Relaxed structures from a DFT study of a free-standing 0.47 nm diameter [001] nanowire of RhSi (Pnma); 8 atoms per repeat

They can include metastable forms, forms that only their symmetry keeps from distorting, and reference structures, such as a clean host or a free molecule. Many lattices were held, and may come from another functional.

A wire (4 Rh and 4 Si atoms), relaxed in PBEsol:
8
Lattice="6.3818 0 0 0 15.1 0 0 -7.55 13.077" pbc="T F F"
Si 3.694 3.678 4.908
Rh 1.53 3.367 5.624
Rh 4.552 5.394 6.11
Rh 5.254 2.645 6.185
Si 3.135 2.269 6.953
Si 2.532 5.011 6.978
Si 6.303 4.408 7.227
Rh 1.689 3.428 8.323

A wire (4 Rh and 4 Si atoms), relaxed in PBEsol:
8
Lattice="6.3818 0 0 0 15.1 0 0 -7.55 13.077" pbc="T F F"
Si 3.556 3.775 4.836
Rh 1.431 3.775 5.729
Rh 4.976 2.397 5.994
Rh 4.976 5.153 5.994
Si 2.936 2.424 6.95
Si 2.936 5.126 6.95
Si 6.027 3.775 7.493
Rh 1.759 3.775 8.362

A wire (4 Rh and 4 Si atoms), relaxed in r2SCAN:
8
Lattice="6.3818 0 0 0 15.1 0 0 -7.55 13.077" pbc="T F F"
Si 3.706 3.692 4.925
Rh 1.537 3.351 5.603
Rh 4.553 5.41 6.126
Rh 5.238 2.64 6.207
Si 3.117 2.25 6.947
Si 2.515 5.013 6.96
Si 6.323 4.412 7.213
Rh 1.702 3.432 8.327
